Relaxed structures from a DFT study of these cases:
- bis(ethylcyclopentadienyl)ruthenium adsorbed on a full inhibitor layer of ethanol (bound by EtOH + OH* → C2H5O* + H2O; 4.5 per nm²) on hydroxylated monoclinic ZrO2(-111), with 4.5 bridging OH per nm²
- bis(ethylcyclopentadienyl)ruthenium adsorbed on a full inhibitor layer of ethanol (bound by EtOH + OH* → C2H5O* + H2O; 4.5 per nm²), less one molecule per cell, on hydroxylated monoclinic ZrO2(-111), with 4.5 bridging OH per nm²
- the reaction O-H* + Ru(EtCp)2 → O-Ru(EtCp)* + EtCpH (Ru(EtCp)2 = bis(ethylcyclopentadienyl)ruthenium) at a full inhibitor layer of ethanol (bound by EtOH + OH* → C2H5O* + H2O; 4.5 per nm²), less one molecule per cell, on hydroxylated monoclinic ZrO2(-111), with 4.5 bridging OH per nm²
- the reaction [C2H5O]* + Ru(EtCp)2 → EtCp* + [C2H5O]Ru(EtCp) (Ru(EtCp)2 = bis(ethylcyclopentadienyl)ruthenium) at a full inhibitor layer of ethanol (bound by EtOH + OH* → C2H5O* + H2O; 4.5 per nm²), less one molecule per cell, on hydroxylated monoclinic ZrO2(-111), with 4.5 bridging OH per nm²

They can include metastable forms and reference structures, such as a clean host or a free molecule. Learned potentials proposed many of the starting structures, and made any amorphous part.

A slab (C24H50O78RuZr36), relaxed in r2SCAN+rVV10 with the first 45 atoms held:
189
Lattice="11.9703 0 0 -4.9808 11.1149 0 0 0 30" pbc="T T F"
H 0.136 2.003 6.001
H 6.455 5.707 6.001
H 0.808 9.414 6
H 7.439 2.711 6.131
H 1.79 6.416 6.131
H -3.862 10.115 6.135
O -0.314 2.757 6.399
O 6.005 6.461 6.4
O 0.357 10.167 6.4
O 7.946 3.331 6.665
O 2.297 7.037 6.664
O -3.355 10.739 6.665
O 10.665 0.424 7.316
O 5.014 4.129 7.315
O -0.636 7.834 7.316
O 4.149 0.677 7.63
O 8.146 0.699 7.563
Zr 9.684 2.355 7.648
O -1.501 4.382 7.631
O 2.496 4.404 7.561
Zr 4.033 6.059 7.648
O -3.155 8.109 7.562
O 4.819 8.087 7.63
Zr -1.617 9.764 7.648
Zr 3.741 2.632 8.046
Zr -1.91 6.337 8.046
Zr 4.411 10.042 8.046
Zr 6.226 0.108 8.101
Zr 0.575 3.813 8.1
Zr 6.894 7.518 8.101
O 1.751 2.014 8.175
O 8.07 5.719 8.178
O 2.42 9.424 8.178
Zr 0.501 0.4 8.405
Zr 6.821 4.106 8.405
Zr 1.17 7.811 8.405
O 5.89 2.14 8.743
O 0.24 5.845 8.743
O 6.559 9.55 8.743
O -0.659 2.231 9.026
O 5.661 5.936 9.027
O 0.01 9.641 9.027
O 8.57 3.07 9.241
O 2.919 6.775 9.241
O -2.731 10.48 9.241
O 3.801 3.036 9.979
O -1.856 6.725 9.982
O 4.472 10.432 9.998
O 6.685 0.18 10.316
O 1.026 3.891 10.296
O 7.351 7.608 10.316
O 0.244 0.314 10.543
O 6.562 4.021 10.538
O 0.915 7.735 10.545
Zr 5.559 2.03 10.85
Zr -0.092 5.733 10.841
Zr 6.219 9.446 10.863
O 4.246 0.466 11.01
O -1.406 4.161 11.03
O 4.911 7.879 11.017
Zr -0.269 2.331 11.135
Zr 6.05 6.037 11.139
Zr 0.395 9.749 11.176
Zr 8.616 3.538 11.27
Zr 2.962 7.262 11.274
Zr -2.677 10.968 11.254
O 9.758 1.724 11.441
O 4.11 5.447 11.448
O -1.56 9.14 11.421
Zr 8.426 0.159 11.602
Zr 2.775 3.879 11.573
Zr -2.876 7.571 11.581
O 1.793 1.885 11.867
O 8.111 5.562 11.879
O 2.462 9.287 11.904
O 7.3 1.982 12.072
O 1.65 5.697 12.057
O -3.996 9.41 12.116
O 4.524 2.906 12.432
O -1.132 6.586 12.427
O 5.219 10.305 12.486
O 6.153 6.618 13.148
O -0.177 2.847 13.16
O 0.45 10.251 13.192
O -2.302 11.091 13.391
O 8.98 3.629 13.458
O 3.331 7.362 13.453
O 8.128 0.067 13.726
O 2.481 3.789 13.693
O -3.193 7.452 13.691
Zr 1.569 1.788 14.02
Zr 7.887 5.469 14.027
Zr 2.194 9.195 14.047
O 6.556 3.916 14.175
O 0.906 7.607 14.187
O 0.263 0.212 14.258
Zr -3.526 9.511 14.32
Zr 7.707 2.077 14.378
Zr 4.575 3.329 14.375
Zr 2.098 5.807 14.37
Zr -1.072 6.975 14.368
Zr 5.257 10.726 14.44
O 5.734 1.511 14.713
Zr -1.237 3.56 14.68
O 0.133 5.194 14.708
Zr 5.094 7.293 14.677
O -1.478 8.935 14.801
O 6.518 8.955 14.844
Zr -0.674 10.996 14.765
O 9.826 1.616 14.938
O 4.197 5.344 14.905
O 3.303 1.807 15.146
O 4.003 9.138 15.139
O -2.337 5.412 15.154
O 0.463 2.607 15.715
O 6.786 6.321 15.672
O 1.072 10.049 15.706
O -2.655 10.577 16.025
O 7.807 2.632 16.32
O 2.241 6.414 16.291
H 1.867 0.229 16.385
H 1.619 4.031 16.696
H 7.148 0.291 16.824
H 6.406 4.069 16.789
H 0.947 7.933 16.799
C 0.925 3.209 16.917
H 7.853 7.623 16.869
C 7.244 6.709 16.955
C 1.593 10.479 16.956
H -0.821 4.478 17.142
H 5.957 2.401 17.185
C 6.801 3.112 17.169
H 0.402 6.304 17.202
C 1.291 6.956 17.165
H 2.284 9.716 17.327
H 7.889 5.922 17.358
H 9.369 1.047 17.478
H 1.481 2.466 17.507
H 5.472 7.824 17.512
H 4.764 0.379 17.588
H 0.054 0.695 17.573
C -0.261 3.724 17.711
H 5.399 6.08 17.87
C 6.052 6.957 17.856
C 0.46 10.704 17.938
H -0.931 2.908 17.991
C 9.888 0.326 18.097
H -0.129 9.793 18.065
C 11.306 0.138 18.156
H 2.758 7.733 18.54
H 2.266 0.066 18.593
C 7.33 3.297 18.58
H 8.162 4.006 18.577
H 0.066 4.225 18.625
C 1.87 7.095 18.562
H -3.723 8.923 18.699
H 2.169 6.118 18.95
H 6.364 7.179 18.878
H 0.837 11.023 18.913
H 7.705 2.351 18.978
C 4.314 10.518 19.014
C 6.619 10.223 19.109
H 6.55 3.678 19.245
H 1.141 7.535 19.248
H 3.26 10.407 19.214
C -4.007 9.665 19.456
C 5.361 9.769 19.629
C -2.898 10.706 19.558
H -1.962 10.242 19.871
Ru 10.583 0.746 20.138
H 9.957 3.608 20.112
H 1.815 0.366 20.278
H 5.232 8.98 20.355
H 7.875 9.123 20.403
H 0.553 2.896 20.575
C 10.291 2.819 20.766
C -0.324 2.44 21.008
C 9.454 1.967 21.545
H 8.375 2.003 21.586
C -0.33 1.359 21.941
H 0.542 0.86 22.334
C 10.281 1.056 22.277
H 6.049 9.513 22.59
H 3.861 10.76 22.924
C 9.8 0.044 23.269
C 5.798 10.02 23.523
H 6.727 10.387 23.964
H 9.591 0.557 24.216
H 5.373 9.288 24.211

A slab (C24H50O78RuZr36), relaxed in r2SCAN+rVV10 with the first 45 atoms held:
189
Lattice="11.9703 0 0 -4.9808 11.1149 0 0 0 30" pbc="T T F"
H 0.136 2.003 6.001
H 6.455 5.707 6.001
H 0.808 9.414 6
H 7.439 2.711 6.131
H 1.79 6.416 6.131
H -3.862 10.115 6.135
O -0.314 2.757 6.399
O 6.005 6.461 6.4
O 0.357 10.167 6.4
O 7.946 3.331 6.665
O 2.297 7.037 6.664
O -3.355 10.739 6.665
O 10.665 0.424 7.316
O 5.014 4.129 7.315
O -0.636 7.834 7.316
O 4.149 0.677 7.63
O 8.146 0.699 7.563
Zr 9.684 2.355 7.648
O -1.501 4.382 7.631
O 2.496 4.404 7.561
Zr 4.033 6.059 7.648
O -3.155 8.109 7.562
O 4.819 8.087 7.63
Zr -1.617 9.764 7.648
Zr 3.741 2.632 8.046
Zr -1.91 6.337 8.046
Zr 4.411 10.042 8.046
Zr 6.226 0.108 8.101
Zr 0.575 3.813 8.1
Zr 6.894 7.518 8.101
O 1.751 2.014 8.175
O 8.07 5.719 8.178
O 2.42 9.424 8.178
Zr 0.501 0.4 8.405
Zr 6.821 4.106 8.405
Zr 1.17 7.811 8.405
O 5.89 2.14 8.743
O 0.24 5.845 8.743
O 6.559 9.55 8.743
O -0.659 2.231 9.026
O 5.661 5.936 9.027
O 0.01 9.641 9.027
O 8.57 3.07 9.241
O 2.919 6.775 9.241
O -2.731 10.48 9.241
O 3.801 3.034 9.979
O -1.856 6.726 9.981
O 4.47 10.431 9.998
O 6.685 0.18 10.317
O 1.027 3.889 10.296
O 7.35 7.607 10.314
O 0.243 0.314 10.543
O 6.563 4.021 10.538
O 0.915 7.736 10.545
Zr -0.093 5.734 10.841
Zr 5.56 2.029 10.85
Zr 6.218 9.446 10.863
O 4.247 0.466 11.012
O -1.405 4.162 11.031
O 4.91 7.879 11.019
Zr -0.268 2.33 11.137
Zr 6.05 6.035 11.135
Zr 0.394 9.75 11.177
Zr 8.617 3.538 11.269
Zr 2.961 7.261 11.274
Zr -2.678 10.969 11.256
O 9.757 1.723 11.441
O 4.11 5.446 11.447
O -1.56 9.143 11.422
Zr 8.427 0.158 11.605
Zr 2.775 3.877 11.572
Zr -2.877 7.574 11.58
O 1.795 1.883 11.868
O 8.113 5.564 11.876
O 2.458 9.287 11.909
O 7.301 1.981 12.074
O 1.649 5.696 12.056
O -3.997 9.41 12.113
O 4.526 2.906 12.43
O -1.127 6.601 12.423
O 5.216 10.304 12.486
O 6.158 6.618 13.142
O -0.177 2.842 13.158
O 0.444 10.244 13.202
O -2.302 11.09 13.399
O 8.98 3.634 13.455
O 3.322 7.354 13.453
O 8.127 0.065 13.731
O 2.484 3.785 13.691
O -3.193 7.457 13.69
Zr 1.57 1.784 14.027
Zr 7.889 5.47 14.024
Zr 2.187 9.196 14.052
O 0.256 0.207 14.243
O 6.557 3.917 14.169
O 0.909 7.611 14.222
Zr -3.532 9.512 14.327
Zr 7.708 2.08 14.379
Zr 4.578 3.325 14.373
Zr 2.095 5.797 14.369
Zr -1.074 6.981 14.366
Zr 5.258 10.733 14.441
O 5.738 1.507 14.712
Zr -1.238 3.566 14.674
O 0.125 5.198 14.668
Zr 5.093 7.286 14.663
O -1.477 8.944 14.804
O 6.511 8.95 14.844
Zr -0.674 10.992 14.776
O 9.813 1.621 14.933
O 4.201 5.341 14.899
O 3.309 1.804 15.149
O 3.994 9.124 15.136
O -2.338 5.42 15.151
O 0.46 2.616 15.686
O 6.781 6.319 15.672
O 1.085 10.059 15.739
O -2.686 10.566 16.039
O 7.797 2.658 16.326
O 2.22 6.339 16.305
H 1.805 0.174 16.449
H 7.156 0.389 16.749
H 6.415 4.116 16.771
H 1.682 3.729 16.933
H 7.798 7.601 16.928
C 1.645 10.563 16.946
C 0.801 3.075 16.984
H -0.551 4.76 17.019
H 0.283 6.587 16.983
C 7.225 6.662 16.972
H 1.291 8.025 17.016
H 4.883 9.894 17.024
H 5.908 2.455 17.113
C 6.771 3.144 17.146
C 1.315 6.942 17.179
H 7.904 5.884 17.336
H 2.384 9.849 17.329
H -1.283 3.209 17.531
H 4.8 0.41 17.616
H 1.052 2.214 17.617
C -0.381 3.83 17.566
H 5.379 7.637 17.57
C 5.434 10.534 17.701
H 9.155 1.269 17.783
H 5.437 5.895 17.899
C 6.029 6.812 17.892
C 0.554 10.794 17.975
C 10.006 0.713 18.151
H 0.022 9.865 18.195
H 7.217 9.288 18.251
C 6.642 10.19 18.387
C 7.236 3.286 18.586
H 8.11 3.939 18.641
H -0.219 4.104 18.61
C 1.687 6.633 18.617
H 1.699 5.554 18.786
H 2.689 7.014 18.826
H 5.958 0.077 18.901
H 6.339 7.047 18.912
H 7.516 2.314 19.001
C 10.96 1.153 19.119
H 6.445 3.712 19.209
C 0.003 0.149 19.262
H 0.985 7.089 19.32
H 2.094 0.457 19.413
H 10.923 2.088 19.654
H 2.406 9.179 19.735
Ru 5.037 10.466 19.851
C 1.252 0.236 20.083
H 4.496 7.642 20.444
C 3.188 9.454 20.426
H -3.513 10.368 20.513
H 7.423 8.241 20.709
H 1.096 2.291 20.765
C 4.299 8.64 20.803
H 7.579 0.404 21.069
C 3.288 10.69 21.132
C 1.195 1.287 21.183
H 6.547 6.94 21.517
C 7.129 7.849 21.684
C 5.099 9.368 21.743
H 0.339 1.114 21.839
H 2.102 1.271 21.788
C 4.464 10.637 21.94
H 8.03 7.567 22.23
C 6.324 8.887 22.456
H 9.799 0.303 22.597
H 6.956 9.751 22.684
H 6.026 8.467 23.424

A slab (C24H50O78RuZr36), relaxed in r2SCAN+rVV10 with the first 45 atoms held:
189
Lattice="11.9703 0 0 -4.9808 11.1149 0 0 0 30" pbc="T T F"
H 0.136 2.003 6.001
H 6.455 5.707 6.001
H 0.808 9.414 6
H 7.439 2.711 6.131
H 1.79 6.416 6.131
H -3.862 10.115 6.135
O -0.314 2.757 6.399
O 6.005 6.461 6.4
O 0.357 10.167 6.4
O 7.946 3.331 6.665
O 2.297 7.037 6.664
O -3.355 10.739 6.665
O 10.665 0.424 7.316
O 5.014 4.129 7.315
O -0.636 7.834 7.316
O 4.149 0.677 7.63
O 8.146 0.699 7.563
Zr 9.684 2.355 7.648
O -1.501 4.382 7.631
O 2.496 4.404 7.561
Zr 4.033 6.059 7.648
O -3.155 8.109 7.562
O 4.819 8.087 7.63
Zr -1.617 9.764 7.648
Zr 3.741 2.632 8.046
Zr -1.91 6.337 8.046
Zr 4.411 10.042 8.046
Zr 6.226 0.108 8.101
Zr 0.575 3.813 8.1
Zr 6.894 7.518 8.101
O 1.751 2.014 8.175
O 8.07 5.719 8.178
O 2.42 9.424 8.178
Zr 0.501 0.4 8.405
Zr 6.821 4.106 8.405
Zr 1.17 7.811 8.405
O 5.89 2.14 8.743
O 0.24 5.845 8.743
O 6.559 9.55 8.743
O -0.659 2.231 9.026
O 5.661 5.936 9.027
O 0.01 9.641 9.027
O 8.57 3.07 9.241
O 2.919 6.775 9.241
O -2.731 10.48 9.241
O 3.793 3.016 9.981
O -1.851 6.708 9.982
O 4.472 10.431 9.996
O 6.676 0.186 10.326
O 1.025 3.882 10.301
O 7.35 7.604 10.307
O 0.253 0.312 10.542
O 6.556 4.017 10.532
O 0.912 7.734 10.549
Zr 6.202 9.447 10.844
Zr 5.562 2.033 10.853
Zr -0.088 5.73 10.85
O 4.914 7.881 11.029
O 4.249 0.463 11.057
Zr -0.268 2.323 11.134
O -1.401 4.163 11.059
Zr 6.049 6.028 11.134
Zr 0.402 9.746 11.215
Zr 8.612 3.532 11.273
Zr 2.958 7.259 11.264
Zr -2.657 10.971 11.269
O 9.753 1.728 11.42
O 4.105 5.445 11.436
O -1.577 9.138 11.436
Zr 8.419 0.174 11.608
Zr 2.772 3.876 11.575
Zr -2.869 7.541 11.551
O 1.794 1.866 11.892
O 8.106 5.546 11.874
O 2.502 9.284 11.87
O 7.297 1.992 12.075
O 1.643 5.7 12.052
O -4.006 9.403 12.106
O 4.526 2.923 12.424
O -1.114 6.612 12.44
O 5.26 10.356 12.476
O 6.156 6.605 13.134
O -0.21 2.779 13.167
O 0.458 10.126 13.215
O 8.955 3.624 13.475
O 3.286 7.34 13.454
O -2.353 11.066 13.512
O -3.203 7.418 13.638
O 8.124 0.079 13.711
O 2.45 3.802 13.672
Zr 7.861 5.455 14.047
Zr 2.174 9.18 14.02
Zr 1.55 1.772 14.055
O 6.545 3.914 14.206
Zr -3.578 9.444 14.18
O 0.867 7.602 14.299
Zr 7.704 2.082 14.444
Zr 4.552 3.329 14.366
Zr 2.067 5.793 14.373
Zr -1.113 6.999 14.395
Zr 5.253 10.715 14.432
O 0.298 0.165 14.496
Zr 5.076 7.289 14.643
O 5.732 1.534 14.749
Zr -1.249 3.571 14.664
O 0.089 5.188 14.662
O 6.495 8.914 14.759
O 4.172 5.339 14.903
O 9.803 1.596 14.967
O -1.7 8.95 14.983
Zr -0.619 11.032 15.013
O 3.26 1.873 15.127
O 4.025 9.134 15.105
O -2.351 5.43 15.167
O 0.4 2.659 15.72
O 6.733 6.329 15.673
O 1.295 10.041 15.73
H 7.903 0.039 16.337
O 2.184 6.264 16.34
O 7.814 2.772 16.352
H 1.473 4.156 16.669
H -2.781 9.611 16.785
C 2.019 10.682 16.757
O -1.086 11.025 16.847
C 0.972 3.209 16.899
H 6.273 4.777 16.953
C 6.527 5.844 16.99
H 0.919 7.732 17.018
H 0.27 6.088 17.078
H 6.382 0.366 17.161
H 0.652 0.658 17.229
H 4.455 6.48 17.193
C 1.187 6.686 17.225
H 9.47 2.047 17.325
H 5.532 2.097 17.348
H 1.726 2.513 17.266
C 8.453 2.406 17.541
H 7.467 5.933 17.541
H 2.999 8.9 17.456
H -0.864 4.128 17.593
C 5.43 6.64 17.675
H 5.674 7.708 17.682
C -3.335 9.767 17.712
H -2.508 7.053 17.802
H 7.795 9.053 17.758
C 1.23 0.082 17.94
C -0.095 3.433 17.949
H 3.423 3.609 17.939
C 2.44 9.743 17.866
H 7.927 1.56 18.007
H 8.965 4.427 18.12
H -0.585 2.494 18.213
H -0.67 8.641 18.212
C 5.001 2.082 18.291
H 1.568 9.368 18.405
C 8.492 3.542 18.548
Ru 3.283 0.663 18.65
C 3.86 2.86 18.581
H 3.087 10.271 18.574
H 5.308 6.32 18.713
C 1.66 6.529 18.662
C -2.097 7.146 18.811
H 2.543 7.143 18.843
H 7.482 3.813 18.863
H 0.331 3.872 18.855
H 1.933 5.489 18.854
H -1.383 6.331 18.949
C -2.386 9.636 18.886
C -1.422 8.508 18.997
C 1.274 0.348 19.331
C 5.302 1.238 19.403
H 9.059 3.241 19.434
H 0.885 6.823 19.373
H 6.133 0.556 19.491
H -2.916 7.002 19.52
H 0.773 1.149 19.856
C 3.417 2.478 19.886
C -2.846 10.478 19.924
H -0.9 8.554 19.959
C 4.315 1.49 20.408
H 2.571 2.895 20.415
H -2.576 10.413 20.968
C 4.342 0.963 21.805
H -0.304 11.036 21.799
H 3.332 0.973 22.225
H 6.288 1.79 22.294
C 5.271 1.799 22.689
H 4.938 2.837 22.726
H 5.296 1.411 23.709

A slab (C17H40O78RuZr36), relaxed in r2SCAN+rVV10 with the first 45 atoms held:
172
Lattice="11.9703 0 0 -4.9808 11.1149 0 0 0 30" pbc="T T F"
H 0.136 2.003 6.001
H 6.455 5.707 6.001
H 0.808 9.414 6
H 7.439 2.711 6.131
H 1.79 6.416 6.131
H -3.862 10.115 6.135
O -0.314 2.757 6.399
O 6.005 6.461 6.4
O 0.357 10.167 6.4
O 7.946 3.331 6.665
O 2.297 7.037 6.664
O -3.355 10.739 6.665
O 10.665 0.424 7.316
O 5.014 4.129 7.315
O -0.636 7.834 7.316
O 4.149 0.677 7.63
O 8.146 0.699 7.563
Zr 9.684 2.355 7.648
O -1.501 4.382 7.631
O 2.496 4.404 7.561
Zr 4.033 6.059 7.648
O -3.155 8.109 7.562
O 4.819 8.087 7.63
Zr -1.617 9.764 7.648
Zr 3.741 2.632 8.046
Zr -1.91 6.337 8.046
Zr 4.411 10.042 8.046
Zr 6.226 0.108 8.101
Zr 0.575 3.813 8.1
Zr 6.894 7.518 8.101
O 1.751 2.014 8.175
O 8.07 5.719 8.178
O 2.42 9.424 8.178
Zr 0.501 0.4 8.405
Zr 6.821 4.106 8.405
Zr 1.17 7.811 8.405
O 5.89 2.14 8.743
O 0.24 5.845 8.743
O 6.559 9.55 8.743
O -0.659 2.231 9.026
O 5.661 5.936 9.027
O 0.01 9.641 9.027
O 8.57 3.07 9.241
O 2.919 6.775 9.241
O -2.731 10.48 9.241
O 3.794 3.016 9.988
O -1.857 6.702 9.98
O 4.472 10.416 9.993
O 6.673 0.193 10.337
O 1.027 3.879 10.305
O 7.347 7.604 10.304
O 0.252 0.313 10.542
O 6.559 4.018 10.537
O 0.91 7.729 10.542
Zr 6.206 9.44 10.839
Zr 5.542 2.048 10.876
Zr -0.082 5.734 10.853
O 4.916 7.874 11.05
O 4.251 0.461 11.06
Zr -0.274 2.327 11.143
O -1.393 4.171 11.066
Zr 6.057 6.025 11.146
Zr 0.4 9.737 11.191
Zr 8.619 3.555 11.262
Zr 2.959 7.245 11.271
Zr -2.661 10.975 11.262
O 9.741 1.729 11.401
O 4.114 5.436 11.449
O -1.586 9.152 11.414
Zr 8.422 0.163 11.589
Zr 2.782 3.869 11.595
Zr -2.87 7.545 11.552
O 1.778 1.875 11.9
O 8.109 5.563 11.884
O 2.493 9.269 11.863
O 7.308 2.004 12.094
O 1.648 5.693 12.054
O -4.007 9.405 12.102
O -1.095 6.685 12.42
O 4.498 2.889 12.46
O 5.259 10.35 12.465
O 6.148 6.589 13.149
O -0.247 2.703 13.195
O 0.433 10.054 13.211
O 8.994 3.653 13.422
O 3.249 7.328 13.473
O -2.363 11.084 13.493
O -3.209 7.426 13.645
O 8.099 0.05 13.671
O 2.461 3.79 13.702
Zr 1.505 1.777 14.038
Zr 2.17 9.16 14.02
O 6.504 3.942 14.063
Zr 7.866 5.446 14.091
Zr -3.586 9.455 14.178
Zr 7.698 2.094 14.311
Zr 4.556 3.393 14.445
O 0.017 5.138 14.438
Zr 2.008 5.752 14.418
Zr -1.12 7.01 14.385
O 0.878 7.576 14.443
Zr 5.23 10.704 14.416
O 0.285 0.161 14.503
Zr 5.067 7.289 14.637
O 5.777 1.541 14.693
Zr -1.302 3.567 14.701
O 6.489 8.912 14.766
O 9.732 1.538 14.938
Zr -0.601 10.995 14.93
O 4.127 5.401 14.972
O -1.732 8.997 15.013
O 3.269 1.836 15.147
O 4.005 9.131 15.111
O -2.328 5.494 15.172
O 0.386 2.655 15.737
O 6.718 6.337 15.704
O 1.258 10.079 15.687
O 8.101 3.323 16.016
O 1.818 5.796 16.423
H 1.238 1.058 16.732
H 2.874 10.804 16.738
O 3.927 0.074 16.812
H 10.04 3.129 16.801
H 5.891 4.328 16.759
H 7.799 7.707 16.822
C 0.859 2.068 16.944
H -0.071 5.18 16.943
C 1.859 10.418 16.926
H 0.193 6.935 16.968
C 7.051 6.912 16.961
Ru 4.084 2.035 17.11
C 8.957 3.124 17.09
H 5.386 8.317 17.09
C 0.669 5.958 17.195
H 1.723 2.659 17.277
H 6.246 0.098 17.38
H 2.445 8.388 17.377
H 8.851 2.107 17.499
C 5.318 3.749 17.474
H 3.357 4.823 17.58
H 7.496 6.144 17.589
C 5.809 7.466 17.637
H 5.05 6.685 17.742
H 10.969 1.345 17.795
H 9.175 5.128 17.832
C 1.917 9.221 17.849
H 6.762 2.116 18.029
C 4.008 4.043 17.952
C -0.142 1.96 18.071
H 0.903 8.9 18.092
C 5.801 2.582 18.175
C 8.845 4.156 18.196
H -0.492 2.941 18.397
H 7.819 4.233 18.558
H 6.047 7.835 18.637
C 0.963 5.887 18.683
H 2.434 9.478 18.779
H 0.356 1.483 18.92
C 3.679 3.04 18.921
H 1.334 4.895 18.948
H 9.48 3.866 19.037
H 1.718 6.621 18.968
C 4.795 2.147 19.093
H 0.055 6.08 19.26
H 2.736 2.954 19.446
H 5.441 0.182 19.554
C 4.872 0.987 20.027
H 3.865 0.591 20.186
H 6.526 1.735 21.221
C 5.508 1.366 21.366
H 4.938 2.155 21.86
H 5.551 0.506 22.036

A slab (C10H32O78Zr36), relaxed in r2SCAN+rVV10 with the first 45 atoms held:
156
Lattice="11.9703 0 0 -4.9808 11.1149 0 0 0 27.5" pbc="T T F"
H 0.136 2.003 6.001
H 6.455 5.707 6.001
H 0.808 9.414 6
H 7.439 2.711 6.131
H 1.79 6.416 6.131
H -3.862 10.115 6.135
O -0.314 2.757 6.399
O 6.005 6.461 6.4
O 0.357 10.167 6.4
O 7.946 3.331 6.665
O 2.297 7.037 6.664
O -3.355 10.739 6.665
O 10.665 0.424 7.316
O 5.014 4.129 7.315
O -0.636 7.834 7.316
O 4.149 0.677 7.63
O 8.146 0.699 7.563
Zr 9.684 2.355 7.648
O -1.501 4.382 7.631
O 2.496 4.404 7.561
Zr 4.033 6.059 7.648
O -3.155 8.109 7.562
O 4.819 8.087 7.63
Zr -1.617 9.764 7.647
Zr 3.741 2.632 8.046
Zr -1.91 6.337 8.046
Zr 4.411 10.042 8.046
Zr 6.226 0.108 8.101
Zr 0.575 3.813 8.1
Zr 6.894 7.518 8.101
O 1.751 2.014 8.175
O 8.07 5.719 8.178
O 2.42 9.424 8.178
Zr 0.501 0.4 8.405
Zr 6.821 4.106 8.405
Zr 1.17 7.811 8.405
O 5.89 2.14 8.743
O 0.24 5.845 8.743
O 6.559 9.55 8.743
O -0.659 2.231 9.026
O 5.661 5.936 9.027
O 0.01 9.641 9.027
O 8.57 3.07 9.241
O 2.919 6.775 9.241
O -2.731 10.48 9.241
O 3.8 3.033 9.981
O -1.86 6.72 9.981
O 4.467 10.428 9.995
O 6.682 0.179 10.317
O 1.025 3.887 10.295
O 7.351 7.604 10.317
O 0.245 0.314 10.541
O 6.563 4.022 10.537
O 0.914 7.734 10.545
Zr -0.091 5.732 10.841
Zr 5.556 2.031 10.853
Zr 6.221 9.443 10.859
O 4.248 0.467 11.023
O -1.407 4.162 11.041
O 4.914 7.879 11.032
Zr -0.266 2.33 11.132
Zr 6.052 6.034 11.135
Zr 0.395 9.746 11.179
Zr 8.615 3.535 11.271
Zr 2.96 7.257 11.279
Zr -2.676 10.969 11.255
O 9.754 1.724 11.438
O 4.113 5.448 11.447
O -1.562 9.142 11.417
Zr 8.421 0.161 11.597
Zr 2.777 3.88 11.576
Zr -2.875 7.571 11.583
O 1.798 1.883 11.868
O 8.104 5.557 11.89
O 2.463 9.281 11.908
O 1.653 5.694 12.05
O 7.296 1.981 12.073
O -3.998 9.412 12.12
O 4.536 2.924 12.438
O -1.131 6.602 12.417
O 5.224 10.316 12.471
O -0.172 2.832 13.148
O 6.153 6.6 13.16
O 0.449 10.226 13.2
O -2.309 11.089 13.397
O 8.959 3.619 13.469
O 3.323 7.349 13.472
O 8.129 0.059 13.721
O 2.488 3.786 13.692
O -3.198 7.447 13.688
Zr 1.568 1.785 14.025
Zr 7.876 5.465 14.042
Zr 2.187 9.185 14.055
O 6.554 3.909 14.24
O 0.911 7.592 14.224
O 0.27 0.212 14.302
Zr -3.52 9.507 14.324
Zr 7.699 2.059 14.396
Zr 4.569 3.325 14.389
Zr 2.084 5.786 14.397
Zr -1.078 6.963 14.362
Zr 5.251 10.72 14.417
O 0.104 5.17 14.605
O 5.719 1.492 14.678
Zr -1.242 3.563 14.653
Zr 5.101 7.287 14.674
O -1.478 8.927 14.776
O 6.504 8.964 14.81
Zr -0.673 10.986 14.773
O 9.823 1.604 14.954
O 4.182 5.356 14.952
O 4.001 9.134 15.149
O 3.302 1.801 15.153
O -2.345 5.406 15.164
O 0.435 2.635 15.699
O 6.788 6.351 15.7
O 1.076 10.033 15.723
O -2.609 10.56 16.034
O 7.732 2.512 16.36
O 2.049 6.237 16.354
H 1.948 0.203 16.45
H 0.649 7.681 16.791
H -0.037 1.026 16.901
H 6.25 3.852 16.868
H -3.187 7.792 16.87
H 7.17 0.13 16.975
C 0.287 2.076 16.988
H 0.127 6.003 17.041
C 1.58 10.332 17.02
H 5.868 2.147 17.139
C 7.211 6.319 17.059
C 0.988 6.69 17.141
C 6.679 2.89 17.2
H 7.904 5.481 17.187
H 10.235 2.774 17.332
H 2.235 9.514 17.341
H 7.224 8.466 17.364
H 1.261 2.092 17.494
C 7.889 7.608 17.474
H 4.769 0.227 17.708
H 6.337 6.121 17.695
C -0.74 2.857 17.789
H -0.447 3.907 17.858
H -0.179 9.606 18.044
C 0.437 10.507 18
H 8.207 7.546 18.518
C 7.144 3.007 18.64
C 1.385 6.776 18.604
H 7.943 3.746 18.729
H 2.22 7.469 18.73
H -0.831 2.462 18.803
H 7.533 2.047 18.987
H 1.701 5.796 18.967
H 0.814 10.727 19.001
H 0.549 7.123 19.216
H 6.319 3.306 19.292
